Relaxed point defects in Pb4Sn2Sb2O13 (C2221)

Each is one defect in a periodic cell, named by the atoms that it adds and removes. Nearby atoms may have rearranged, and its site needn't be the most stable one. Unless it was free, the lattice is the bulk crystal's, which may come from another functional.

O in place of one Pb atom (O53Pb15Sb8Sn8, charge +2), loosely relaxed in r2SCAN:
84
Lattice="0 -10.6005 0 -10.6025 0 0 0 0 -10.618" pbc="T T T"
O -2.644 -3.174 -10.593
O -5.958 -0.009 -10.599
O -8.015 -8.523 -10.55
O -0.07 -2.638 -10.104
O -5.417 -7.976 -10.004
Pb -9.436 -6.766 -9.418
Sn -9.245 -1.315 -9.371
Sb -6.689 -9.291 -9.284
Sn -3.997 -6.627 -9.313
Pb -6.588 -4.062 -9.3
Sb -1.337 -3.954 -9.306
Pb -3.89 -1.337 -9.263
O -2.617 -5.257 -8.533
O -7.923 -0.023 -8.485
O -2.032 -2.559 -8.073
O -5.353 -9.985 -7.963
O -10.553 -9.556 -7.978
O -5.355 -5.802 -8.02
O -0.009 -4.654 -8.007
O -0.058 -0.373 -8.044
O -7.52 -8.074 -7.876
O -3.297 -7.88 -7.867
O -8.602 -2.591 -7.922
O -8.001 -5.246 -7.426
O -2.84 -0.062 -7.367
Pb -1.479 -6.771 -6.821
Sb -4.007 -9.264 -6.65
Sn -6.625 -6.602 -6.672
Sb -9.294 -3.965 -6.663
Pb -6.671 -1.367 -6.717
Pb -4.065 -3.991 -6.624
Sn -1.391 -1.28 -6.609
Pb -9.126 -9.077 -6.414
O -5.33 -8.01 -5.88
O -0.002 -2.668 -5.926
O -0.401 -10.594 -5.357
O -2.65 -8.516 -5.384
O -7.974 -3.176 -5.368
O -4.741 -10.569 -5.26
O -7.976 -10.508 -5.344
O -8.023 -7.411 -5.347
O -10.012 -5.292 -5.324
O -5.786 -5.309 -5.322
O -2.702 -5.327 -5.347
O -2.661 -2.113 -5.249
O -10.498 -7.994 -4.844
O -5.268 -2.603 -4.733
Sn -1.331 -9.307 -4.028
Sb -9.297 -6.613 -3.992
Pb -4.06 -6.597 -4.01
Sn -6.622 -3.972 -4.003
Pb -1.382 -3.996 -3.991
Pb -9.368 -1.348 -4.044
Sb -3.969 -1.333 -3.971
Pb -6.535 -9.311 -3.851
O -8.004 -5.338 -3.235
O -2.694 -0.024 -3.217
O -8.562 -7.98 -2.765
O -0.067 -5.919 -2.746
O -5.305 -4.797 -2.669
O -3.167 -2.611 -2.663
O -5.317 -0.614 -2.671
O -0.065 -10.166 -2.648
O -2.039 -7.972 -2.646
O -7.374 -2.669 -2.61
O -2.591 -5.295 -2.151
O -7.875 -0.003 -2.137
Sn -9.31 -9.282 -1.357
Sb -1.356 -6.637 -1.351
Pb -9.194 -3.928 -1.388
Pb -3.859 -9.185 -1.285
Pb -6.548 -6.589 -1.317
Sn -3.99 -3.968 -1.343
Sb -6.627 -1.336 -1.336
Pb -1.228 -1.17 -1.192
O -10.554 -7.804 -0.643
O -5.291 -2.563 -0.569
O -2.732 -7.346 -0.131
O -7.942 -2.152 -0.078
O -2.746 -0.178 -0.123
O -10.093 -0.116 -0.14
O -7.958 -5.332 -0.049
O -4.869 -5.29 -0.019
O -0.616 -5.29 -0.021

O in place of one Pb atom (O53Pb15Sb8Sn8, charge -2), loosely relaxed in r2SCAN:
84
Lattice="0 -10.6005 0 -10.6025 0 0 0 0 -10.618" pbc="T T T"
O -7.978 -8.55 -10.572
O -2.661 -3.232 -10.587
O -5.979 -0.026 -10.604
O -5.352 -8.023 -10.027
O -0.023 -2.742 -10.041
Sb -6.661 -9.277 -9.287
Pb -9.327 -6.761 -9.344
Sn -3.978 -6.658 -9.297
Pb -6.524 -3.99 -9.342
Sb -1.347 -3.992 -9.304
Sn -9.311 -1.339 -9.322
Pb -3.874 -1.296 -9.283
O -7.947 -10.582 -8.471
O -2.632 -5.277 -8.541
O -5.334 -10.005 -7.978
O -7.455 -8.039 -7.956
O -5.331 -5.851 -7.991
O -0.022 -4.711 -7.982
O -2.055 -2.641 -8.047
O -3.263 -7.934 -7.883
O -8.535 -2.668 -7.943
O -10.479 -0.552 -7.858
O -10.392 -8.125 -7.766
O -8.005 -5.281 -7.409
O -2.798 -0.077 -7.362
Pb -9.416 -9.534 -6.763
Sb -3.981 -9.286 -6.664
Pb -1.391 -6.775 -6.695
Sn -6.647 -6.644 -6.666
Sb -9.294 -3.99 -6.666
Pb -6.657 -1.428 -6.692
Sn -1.335 -1.326 -6.668
Pb -4.069 -4.025 -6.647
O -5.325 -8.048 -5.895
O -0.007 -2.73 -5.897
O -8.074 -10.552 -5.436
O -0.433 -10.582 -5.363
O -2.664 -8.551 -5.364
O -7.965 -3.19 -5.378
O -7.957 -7.439 -5.279
O -9.984 -5.313 -5.321
O -5.802 -5.319 -5.327
O -2.648 -2.09 -5.264
O -4.761 -0.007 -5.314
O -2.817 -5.173 -5.177
O -10.559 -7.959 -4.814
O -5.316 -2.59 -4.765
Sn -1.321 -9.286 -4.003
Pb -6.687 -9.19 -4.006
Sb -9.294 -6.666 -4.014
Pb -4.064 -6.572 -3.955
Sn -6.637 -3.993 -4.005
Pb -9.389 -1.312 -3.957
Sb -3.991 -1.333 -3.996
Pb -1.417 -3.918 -3.931
O -2.714 -0.026 -3.263
O -8.021 -5.345 -3.239
O -0.009 -10.108 -2.697
O -8.553 -7.988 -2.735
O -0.042 -5.947 -2.72
O -5.32 -4.802 -2.669
O -3.274 -2.683 -2.744
O -5.324 -0.631 -2.676
O -2.063 -7.972 -2.633
O -7.4 -2.663 -2.637
O -7.909 -0.03 -2.159
O -2.598 -5.321 -2.141
Pb -6.527 -6.58 -1.356
Pb -9.219 -3.931 -1.374
Sb -6.646 -1.338 -1.354
Sn -9.331 -9.296 -1.327
Pb -3.871 -9.229 -1.289
Sb -1.34 -6.66 -1.341
Sn -3.991 -3.986 -1.337
Pb -1.251 -1.25 -1.247
O -10.573 -7.839 -0.613
O -5.34 -2.607 -0.609
O -7.797 -5.172 -0.162
O -2.739 -7.351 -0.141
O -7.944 -2.121 -0.056
O -10.066 -0.121 -0.105
O -2.752 -0.105 -0.123
O -4.84 -5.315 -0.014
O -0.642 -5.301 -0.036

O in place of one Pb atom (O53Pb15Sb8Sn8, charge -4), loosely relaxed in r2SCAN:
84
Lattice="0 -10.6005 0 -10.6025 0 0 0 0 -10.618" pbc="T T T"
O -2.531 -7.356 -10.556
O -4.78 -5.283 -10.57
O -0.564 -5.303 -10.602
O -2.635 -3.233 -10.568
O -7.97 -8.56 -10.523
O -5.936 -0.089 -10.518
O -2.529 -0.132 -10.506
O -8.131 -5.111 -10.391
O -5.357 -7.985 -10.007
O -10.59 -2.736 -10.015
Pb -1.341 -9.273 -9.375
Sb -6.606 -9.279 -9.276
Sn -3.974 -6.661 -9.302
Pb -6.55 -4.019 -9.252
Sb -1.324 -3.977 -9.285
Sn -9.28 -1.321 -9.292
Pb -3.952 -1.32 -9.337
Pb -9.252 -6.656 -9.242
O -7.888 -10.596 -8.483
O -2.575 -5.296 -8.504
O -7.354 -7.98 -7.968
O -5.279 -5.845 -7.953
O -2.038 -2.668 -7.995
O -5.281 -9.994 -7.944
O -3.224 -7.968 -7.907
O -10.587 -4.698 -7.945
O -8.524 -2.663 -7.904
O -10.578 -0.54 -7.94
O -7.994 -5.3 -7.396
O -2.702 -0.001 -7.404
Pb -9.372 -9.368 -6.683
Pb -1.317 -6.652 -6.662
Pb -4.015 -3.991 -6.654
Pb -6.697 -1.422 -6.667
Sb -3.948 -9.282 -6.623
Sn -6.582 -6.645 -6.606
Sb -9.251 -3.987 -6.621
Sn -1.316 -1.325 -6.632
O -5.256 -8.039 -5.86
O -10.573 -2.726 -5.873
O -2.441 -5.106 -5.524
O -8.176 -0.24 -5.523
O -2.599 -8.553 -5.371
O -7.948 -7.368 -5.263
O -9.991 -5.314 -5.303
O -5.78 -5.269 -5.339
O -7.935 -3.232 -5.339
O -2.645 -2.125 -5.267
O -4.639 -0.028 -5.306
O -0.473 -0.016 -5.294
O -10.572 -7.897 -4.711
O -5.265 -2.603 -4.721
Sb -9.243 -6.657 -3.955
Sn -6.576 -4.012 -3.951
Pb -1.33 -3.929 -3.998
Pb -9.362 -1.333 -4.002
Pb -6.529 -9.299 -3.884
Sn -1.32 -9.288 -3.942
Sb -3.955 -1.342 -3.949
Pb -3.948 -6.735 -3.841
O -8.027 -5.294 -3.224
O -2.599 -0.129 -3.24
O -10.575 -10.09 -2.65
O -8.504 -7.965 -2.675
O -3.227 -2.687 -2.696
O -5.318 -0.65 -2.682
O -5.277 -8.01 -2.639
O -2.02 -7.898 -2.647
O -10.565 -5.925 -2.623
O -5.276 -4.832 -2.632
O -7.335 -2.683 -2.575
O -7.886 -0.05 -2.055
O -2.546 -5.305 -2.049
Pb -1.343 -1.254 -1.358
Sn -9.264 -9.299 -1.319
Pb -6.481 -6.748 -1.298
Sb -1.32 -6.66 -1.315
Sn -3.977 -4.007 -1.32
Pb -9.255 -3.913 -1.292
Sb -6.592 -1.336 -1.319
O -10.582 -7.898 -0.575
O -5.28 -2.592 -0.569
O -7.937 -2.106 -0.033
O -10.109 -0.013 0

O in place of one Pb atom (O53Pb15Sb8Sn8, charge +1, atomic moments summing to 0.9 μB), loosely relaxed in r2SCAN:
84
Lattice="0 -10.6005 0 -10.6025 0 0 0 0 -10.618" pbc="T T T"
O -2.64 -3.198 -10.59
O -5.968 -0.006 -10.605
O -8.015 -8.523 -10.543
O -0.046 -2.661 -10.082
O -5.41 -7.985 -9.993
Pb -9.429 -6.758 -9.42
Sn -9.248 -1.317 -9.373
Sb -6.689 -9.293 -9.282
Sn -3.998 -6.63 -9.312
Pb -6.581 -4.051 -9.306
Sb -1.333 -3.954 -9.301
Pb -3.902 -1.333 -9.267
O -2.611 -5.266 -8.53
O -7.923 -0.026 -8.484
O -2.017 -2.572 -8.059
O -0.071 -0.367 -8.056
O -5.362 -9.977 -7.952
O -10.553 -9.552 -7.983
O -5.347 -5.812 -8.013
O -0.009 -4.667 -7.998
O -7.526 -8.074 -7.874
O -3.293 -7.886 -7.87
O -8.605 -2.584 -7.915
O -8.003 -5.249 -7.418
O -2.833 -0.055 -7.347
Pb -1.482 -6.767 -6.819
Sn -6.622 -6.604 -6.672
Sb -9.296 -3.961 -6.663
Pb -6.674 -1.365 -6.718
Sb -4.006 -9.263 -6.648
Pb -4.064 -3.999 -6.638
Sn -1.39 -1.283 -6.609
Pb -9.126 -9.084 -6.409
O -5.331 -8.012 -5.88
O -10.601 -2.663 -5.923
O -0.398 -10.591 -5.364
O -2.649 -8.51 -5.381
O -2.704 -5.327 -5.362
O -7.974 -3.178 -5.367
O -4.747 -10.568 -5.259
O -7.972 -10.51 -5.338
O -8.02 -7.415 -5.345
O -10.007 -5.295 -5.323
O -5.79 -5.305 -5.324
O -2.664 -2.112 -5.251
O -10.497 -7.99 -4.853
O -5.279 -2.594 -4.742
Sn -1.329 -9.304 -4.03
Sb -9.297 -6.615 -3.988
Pb -4.059 -6.595 -4
Sn -6.619 -3.97 -3.999
Pb -1.387 -3.989 -3.986
Pb -9.372 -1.337 -4.034
Sb -3.972 -1.335 -3.973
Pb -6.533 -9.309 -3.85
O -8.006 -5.335 -3.24
O -2.7 -0.019 -3.231
O -8.563 -7.982 -2.768
O -0.047 -10.14 -2.669
O -0.064 -5.928 -2.742
O -5.304 -4.789 -2.672
O -3.191 -2.625 -2.68
O -5.317 -0.612 -2.673
O -2.033 -7.976 -2.64
O -7.383 -2.66 -2.621
O -2.589 -5.302 -2.145
O -7.871 -0.002 -2.142
Sn -9.31 -9.281 -1.357
Pb -9.21 -3.926 -1.378
Pb -3.856 -9.184 -1.288
Pb -6.545 -6.595 -1.322
Sb -1.353 -6.639 -1.348
Sn -3.989 -3.971 -1.341
Sb -6.628 -1.34 -1.339
Pb -1.239 -1.175 -1.205
O -10.553 -7.806 -0.638
O -5.302 -2.572 -0.588
O -2.728 -7.347 -0.127
O -7.943 -2.151 -0.083
O -10.076 -0.116 -0.143
O -2.739 -0.128 -0.126
O -7.978 -5.328 -0.049
O -4.86 -5.294 -0.017
O -0.613 -5.297 -0.016

O in place of one Pb atom (O53Pb15Sb8Sn8, charge -1, atomic moments summing to 0.9 μB), loosely relaxed in r2SCAN:
84
Lattice="0 -10.6005 0 -10.6025 0 0 0 0 -10.618" pbc="T T T"
O -7.989 -8.524 -10.564
O -2.662 -3.258 -10.574
O -5.987 -0.02 -10.605
O -5.352 -8.02 -10.024
O -0.019 -2.745 -10.032
Pb -9.311 -6.745 -9.381
Sb -6.661 -9.274 -9.286
Sn -3.981 -6.655 -9.3
Pb -6.534 -3.993 -9.324
Sb -1.341 -3.995 -9.294
Sn -9.311 -1.333 -9.319
Pb -3.875 -1.3 -9.288
O -7.956 -10.566 -8.47
O -2.608 -5.303 -8.511
O -5.33 -9.992 -7.979
O -7.473 -8.019 -7.975
O -5.326 -5.845 -7.988
O -0.02 -4.754 -7.983
O -2.049 -2.647 -8.04
O -3.243 -7.909 -7.862
O -8.544 -2.669 -7.943
O -10.49 -0.508 -7.87
O -10.366 -7.937 -7.731
O -8.024 -5.303 -7.44
O -2.793 -0.067 -7.363
Pb -9.422 -9.496 -6.773
Sb -3.982 -9.287 -6.661
Pb -1.435 -6.765 -6.688
Sn -6.649 -6.644 -6.665
Sb -9.296 -3.997 -6.671
Pb -4.071 -4.026 -6.665
Pb -6.666 -1.419 -6.682
Sn -1.332 -1.32 -6.67
O -5.323 -8.047 -5.897
O -0.005 -2.73 -5.908
O -0.429 -10.563 -5.374
O -8.069 -10.545 -5.433
O -2.651 -8.526 -5.374
O -7.962 -3.212 -5.387
O -7.969 -7.443 -5.29
O -10.007 -5.324 -5.336
O -5.79 -5.323 -5.328
O -2.745 -5.268 -5.261
O -2.644 -2.1 -5.266
O -4.753 -0.004 -5.31
O -10.59 -7.933 -4.831
O -5.314 -2.595 -4.768
Sn -1.319 -9.286 -4
Pb -6.689 -9.2 -4.004
Sb -9.299 -6.666 -4.018
Sn -6.636 -3.998 -4.003
Pb -9.376 -1.298 -3.965
Sb -3.987 -1.34 -3.996
Pb -4.067 -6.599 -3.948
Pb -1.4 -3.923 -3.948
O -2.714 -0.023 -3.269
O -8.026 -5.347 -3.239
O -0.007 -10.106 -2.696
O -8.564 -7.995 -2.744
O -0.038 -5.943 -2.713
O -5.32 -4.813 -2.669
O -3.268 -2.694 -2.749
O -5.321 -0.638 -2.673
O -2.05 -7.978 -2.62
O -7.403 -2.672 -2.631
O -7.905 -0.031 -2.156
O -2.593 -5.321 -2.144
Pb -6.525 -6.609 -1.357
Pb -9.24 -3.929 -1.368
Sb -6.647 -1.344 -1.351
Sn -9.327 -9.299 -1.329
Pb -3.871 -9.243 -1.297
Sb -1.339 -6.657 -1.336
Sn -3.992 -3.989 -1.337
Pb -1.253 -1.25 -1.248
O -10.547 -7.818 -0.59
O -5.342 -2.612 -0.602
O -2.734 -7.346 -0.134
O -7.875 -5.257 -0.09
O -7.946 -2.134 -0.052
O -10.066 -0.118 -0.105
O -2.755 -0.113 -0.127
O -4.855 -5.315 -0.012
O -0.618 -5.317 -0.01

O in place of one Pb atom (O53Pb15Sb8Sn8, charge -3, atomic moments summing to 0.9 μB), loosely relaxed in r2SCAN:
84
Lattice="0 -10.6005 0 -10.6025 0 0 0 0 -10.618" pbc="T T T"
O -2.537 -7.349 -10.563
O -4.815 -5.31 -10.595
O -0.562 -5.303 -10.613
O -2.643 -3.252 -10.563
O -7.959 -8.534 -10.542
O -8.022 -5.215 -10.485
O -5.939 -0.084 -10.524
O -2.526 -0.133 -10.506
O -5.381 -7.956 -10.024
O -10.584 -2.748 -10.022
Pb -1.337 -9.283 -9.374
Sb -6.608 -9.278 -9.281
Sn -3.971 -6.662 -9.299
Sb -1.32 -3.983 -9.283
Sn -9.282 -1.327 -9.293
Pb -3.944 -1.313 -9.332
Pb -9.244 -6.684 -9.243
Pb -6.542 -4.012 -9.244
O -7.894 -10.589 -8.491
O -2.578 -5.297 -8.498
O -5.283 -9.982 -7.951
O -7.358 -7.975 -7.976
O -5.278 -5.836 -7.954
O -2.04 -2.673 -7.997
O -3.226 -7.966 -7.906
O -10.585 -4.709 -7.947
O -8.52 -2.668 -7.908
O -10.578 -0.543 -7.941
O -2.703 -10.599 -7.394
O -7.989 -5.3 -7.405
Pb -9.378 -9.367 -6.681
Pb -1.323 -6.672 -6.652
Pb -6.695 -1.415 -6.663
Sb -3.952 -9.281 -6.622
Sn -6.581 -6.646 -6.609
Sb -9.252 -3.99 -6.625
Pb -4.016 -3.996 -6.646
Sn -1.315 -1.33 -6.635
O -10.575 -2.733 -5.874
O -5.253 -8.032 -5.847
O -8.147 -0.205 -5.49
O -2.61 -8.535 -5.363
O -2.51 -5.183 -5.436
O -7.942 -7.37 -5.258
O -9.983 -5.315 -5.297
O -5.754 -5.291 -5.32
O -7.93 -3.242 -5.343
O -2.645 -2.135 -5.268
O -4.65 -0.026 -5.305
O -0.474 -0.015 -5.297
O -10.563 -7.905 -4.708
O -5.265 -2.613 -4.717
Sb -9.241 -6.658 -3.951
Sn -6.58 -4.019 -3.955
Pb -1.328 -3.924 -3.988
Pb -9.367 -1.327 -3.998
Sb -3.956 -1.341 -3.953
Pb -6.556 -9.294 -3.896
Sn -1.323 -9.287 -3.943
Pb -3.913 -6.678 -3.865
O -8.007 -5.313 -3.199
O -2.602 -0.128 -3.243
O -10.577 -10.086 -2.652
O -8.482 -7.95 -2.657
O -2.038 -7.876 -2.673
O -3.237 -2.696 -2.701
O -5.321 -0.646 -2.684
O -5.309 -7.843 -2.613
O -10.565 -5.92 -2.626
O -5.283 -4.872 -2.625
O -7.328 -2.693 -2.573
O -2.566 -5.317 -2.073
O -7.886 -0.049 -2.064
Pb -1.341 -1.244 -1.358
Sn -9.265 -9.297 -1.324
Sb -1.322 -6.662 -1.321
Sn -3.978 -4.008 -1.32
Pb -9.243 -3.92 -1.311
Sb -6.594 -1.337 -1.318
Pb -6.497 -6.689 -1.232
O -10.589 -7.904 -0.58
O -5.285 -2.602 -0.57
O -7.936 -2.122 -0.034
O -10.1 -0.011 0

O in place of one Sb atom (O53Pb16Sb7Sn8, charge +1, atomic moments summing to 1.7 μB), loosely relaxed in r2SCAN:
84
Lattice="0 -10.6005 0 -10.6025 0 0 0 0 -10.618" pbc="T T T"
O -7.907 -8.553 -10.585
O -7.874 -5.433 -10.563
O -4.799 -5.208 -10.588
O -2.704 -3.156 -10.588
O -5.513 -10.406 -10.468
O -0.013 -2.695 -10.083
O -5.386 -7.817 -10.025
Pb -1.266 -9.265 -9.333
Sb -6.544 -9.234 -9.29
Pb -9.185 -6.771 -9.285
Sn -3.968 -6.583 -9.282
Sb -1.351 -3.937 -9.309
Sn -9.308 -1.284 -9.277
Pb -3.994 -1.24 -9.178
Pb -6.598 -4.136 -9.129
O -7.78 -0.057 -8.626
O -2.605 -5.24 -8.493
O -8.556 -2.706 -8.064
O -7.343 -7.991 -7.964
O -0.036 -4.684 -7.975
O -2.034 -2.63 -8.004
O -5.266 -9.925 -7.89
O -3.18 -7.939 -7.939
O -5.262 -5.799 -7.889
O -10.568 -0.468 -7.937
O -8.052 -5.379 -7.474
O -2.638 -10.56 -7.389
Pb -9.235 -9.218 -6.658
Pb -1.319 -6.65 -6.723
Sb -9.269 -3.982 -6.707
Pb -6.586 -1.389 -6.656
Sb -3.919 -9.234 -6.627
Sn -6.598 -6.615 -6.576
Pb -4.043 -4.016 -6.628
Sn -1.256 -1.338 -6.623
O -5.174 -7.918 -5.864
O -10.489 -2.687 -5.843
O -7.744 -3.3 -5.697
O -2.594 -8.49 -5.35
O -2.64 -5.327 -5.373
O -4.632 -10.578 -5.339
O -7.978 -7.398 -5.286
O -9.995 -5.287 -5.318
O -2.653 -2.101 -5.26
O -7.923 -0.013 -5.347
O -5.773 -5.275 -5.214
O -0.328 -0.089 -5.211
O -10.564 -7.926 -4.734
O -5.448 -2.41 -4.589
Pb -4.039 -6.677 -4.062
Sn -1.301 -9.282 -3.97
Sb -9.275 -6.641 -3.99
Sn -6.775 -3.887 -4.013
Pb -1.308 -3.949 -4.036
Sb -3.948 -1.275 -3.966
Pb -9.247 -0.94 -3.893
Pb -6.588 -9.327 -3.767
O -8.026 -5.329 -3.205
O -8.457 -2.715 -3.192
O -2.57 -0.076 -3.217
O -10.592 -10.171 -2.666
O -0.058 -5.915 -2.687
O -3.271 -2.622 -2.668
O -2.113 -7.991 -2.611
O -8.543 -7.861 -2.648
O -5.114 -0.375 -2.647
O -5.616 -4.474 -2.45
O -8.007 -10.517 -2.446
O -2.651 -5.34 -2.144
Sn -9.241 -9.282 -1.352
Pb -6.484 -6.554 -1.354
Pb -9.313 -4.126 -1.372
Sn -3.978 -3.993 -1.367
Pb -4.073 -9.483 -1.287
Sb -1.388 -6.665 -1.349
Pb -1.28 -1.394 -1.342
O -6.687 -1.824 -0.786
O -0.043 -7.929 -0.62
O -5.595 -2.532 -0.383
O -7.829 -2.341 -0.17
O -10.065 -0.047 -0.057
O -2.673 -7.413 -0.04
O -0.679 -5.301 -0.026
O -2.618 -0.041 -0.029

O in place of one Sb atom (O53Pb16Sb7Sn8, charge +3), loosely relaxed in r2SCAN:
84
Lattice="0 -10.6005 0 -10.6025 0 0 0 0 -10.618" pbc="T T T"
O -7.905 -8.571 -10.6
O -7.869 -5.515 -10.575
O -4.909 -5.112 -10.59
O -2.814 -3.102 -10.612
O -2.62 -0.171 -10.594
O -5.476 -0.071 -10.413
O -7.872 -2.762 -10.308
O -5.351 -7.929 -10.091
O -0.076 -2.712 -10.096
Sn -3.999 -6.584 -9.361
Pb -1.175 -9.401 -9.344
Sb -6.53 -9.317 -9.33
Pb -9.162 -6.881 -9.314
Pb -6.644 -4.172 -9.279
Sb -1.405 -3.935 -9.338
Sn -9.206 -1.42 -9.311
Pb -3.941 -1.204 -9.252
O -2.624 -5.252 -8.559
O -7.795 -0.067 -8.632
O -5.271 -2.648 -8.464
O -5.425 -5.675 -8.093
O -2.238 -2.546 -8.144
O -0.02 -0.571 -8.079
O -7.315 -7.981 -8.035
O -5.274 -10.012 -7.925
O -3.252 -7.876 -7.945
O -0.115 -4.522 -7.896
O -8.522 -2.565 -7.751
O -2.759 -10.597 -7.583
O -7.956 -5.167 -7.497
Pb -1.288 -6.659 -6.77
Sb -3.946 -9.219 -6.692
Sn -6.603 -6.604 -6.656
Pb -6.639 -1.336 -6.739
Sn -1.352 -1.315 -6.747
Pb -9.283 -9.11 -6.649
Pb -3.988 -3.985 -6.592
Sb -9.289 -3.947 -6.623
O -5.226 -7.943 -5.926
O -10.578 -2.615 -5.814
O -4.612 -10.564 -5.39
O -0.474 -10.591 -5.42
O -2.603 -8.53 -5.39
O -8.01 -7.35 -5.38
O -2.656 -2.084 -5.353
O -8.098 -10.515 -5.299
O -2.503 -5.486 -5.255
O -10.003 -5.297 -5.34
O -5.763 -5.319 -5.307
O -8.057 -3.153 -5.233
O -10.525 -7.936 -4.757
O -5.288 -2.598 -4.776
Pb -9.504 -1.194 -4.349
Pb -3.873 -6.837 -4.055
Sn -6.612 -3.987 -4.071
Pb -6.453 -9.445 -4.003
Sn -1.262 -9.302 -3.991
Sb -9.242 -6.645 -3.99
Sb -3.929 -1.323 -4.028
Pb -1.305 -4.087 -3.94
O -7.992 -5.303 -3.241
O -2.529 -0.111 -3.237
O -7.925 -1.968 -2.933
O -10.393 -10.256 -2.831
O -5.18 -0.52 -2.824
O -2.014 -7.971 -2.665
O -8.484 -7.924 -2.68
O -0.018 -5.93 -2.69
O -3.235 -2.681 -2.731
O -5.702 -4.333 -2.331
O -2.643 -5.372 -2.177
O -7.682 -10.474 -2.117
O -7.798 -1.23 -1.768
Pb -6.54 -6.628 -1.466
Pb -4.134 -9.543 -1.387
Sn -9.271 -9.288 -1.365
Sn -3.946 -4.035 -1.424
Pb -1.261 -1.425 -1.399
Sb -1.344 -6.667 -1.35
Pb -9.231 -4.016 -1.174
O -0.003 -7.931 -0.61
O -2.656 -7.335 -0.075
O -0.646 -5.237 -0.081
O -10.017 -0.111 -0.097

O in place of one Sb atom (O53Pb16Sb7Sn8, charge -1, atomic moments summing to 1.7 μB), loosely relaxed in r2SCAN:
84
Lattice="0 -10.6005 0 -10.6025 0 0 0 0 -10.618" pbc="T T T"
O -7.927 -8.529 -10.596
O -7.992 -5.29 -10.568
O -2.746 -3.22 -10.557
O -5.671 -10.502 -10.491
O -8.13 -2.431 -10.451
O -5.357 -7.901 -10.041
O -0.152 -2.638 -10.028
Pb -1.281 -9.296 -9.356
Sb -6.599 -9.269 -9.302
Pb -9.241 -6.668 -9.261
Sn -3.988 -6.586 -9.309
Sb -1.379 -3.941 -9.272
Pb -6.742 -3.803 -9.284
Sn -9.297 -1.32 -9.278
Pb -4.109 -1.222 -9.245
O -7.868 -10.592 -8.525
O -2.592 -5.281 -8.479
O -7.362 -7.946 -8.023
O -10.583 -4.65 -7.981
O -2.099 -2.664 -7.963
O -10.594 -0.492 -7.955
O -5.294 -9.947 -7.921
O -3.22 -7.931 -7.931
O -5.249 -5.825 -7.923
O -8.554 -2.582 -7.784
O -2.683 -10.569 -7.462
O -8.003 -5.263 -7.391
Pb -9.332 -9.304 -6.653
Sb -3.945 -9.252 -6.651
Pb -1.336 -6.675 -6.681
Pb -4.04 -4.05 -6.727
Sn -6.593 -6.641 -6.643
Sb -9.276 -3.958 -6.597
Pb -6.647 -1.38 -6.6
Sn -1.31 -1.319 -6.638
O -0.029 -2.747 -5.853
O -5.278 -8.043 -5.831
O -2.605 -8.5 -5.386
O -2.63 -5.326 -5.362
O -4.63 -0.047 -5.429
O -7.928 -7.384 -5.255
O -10.013 -5.302 -5.3
O -5.711 -5.33 -5.347
O -7.941 -3.217 -5.286
O -7.962 0 -5.3
O -0.428 0.001 -5.303
O -2.634 -2.107 -5.247
O -10.54 -7.893 -4.733
O -5.336 -2.537 -4.678
Sn -1.301 -9.256 -3.98
Pb -3.977 -6.673 -3.986
Sb -9.242 -6.61 -3.966
Sn -6.547 -4.06 -4.037
Pb -1.31 -3.943 -4.027
Sb -3.948 -1.287 -4.015
Pb -6.749 -9.394 -3.833
Pb -9.363 -1.182 -3.834
O -7.978 -5.28 -3.221
O -2.624 -0.038 -3.247
O -5.232 -0.326 -2.876
O -8.486 -7.885 -2.677
O -10.589 -5.91 -2.669
O -5.229 -4.847 -2.716
O -0.047 -10.078 -2.627
O -2.048 -7.905 -2.649
O -3.315 -2.568 -2.63
O -8.011 -10.506 -2.425
O -7.209 -2.806 -2.391
O -2.543 -5.313 -2.151
O -6.346 -1.993 -1.649
Sn -3.933 -4.055 -1.376
Pb -1.366 -1.282 -1.355
Pb -4.218 -9.36 -1.284
Sn -9.266 -9.279 -1.349
Sb -1.308 -6.635 -1.344
Pb -6.581 -6.537 -1.279
Pb -9.319 -3.786 -1.18
O -5.564 -2.729 -0.763
O -10.582 -7.871 -0.579
O -2.7 -10.598 -0.011
O -2.612 -7.342 -0.028
O -4.829 -5.262 -0.019
O -0.611 -5.262 0
O -10.103 0 -0.018
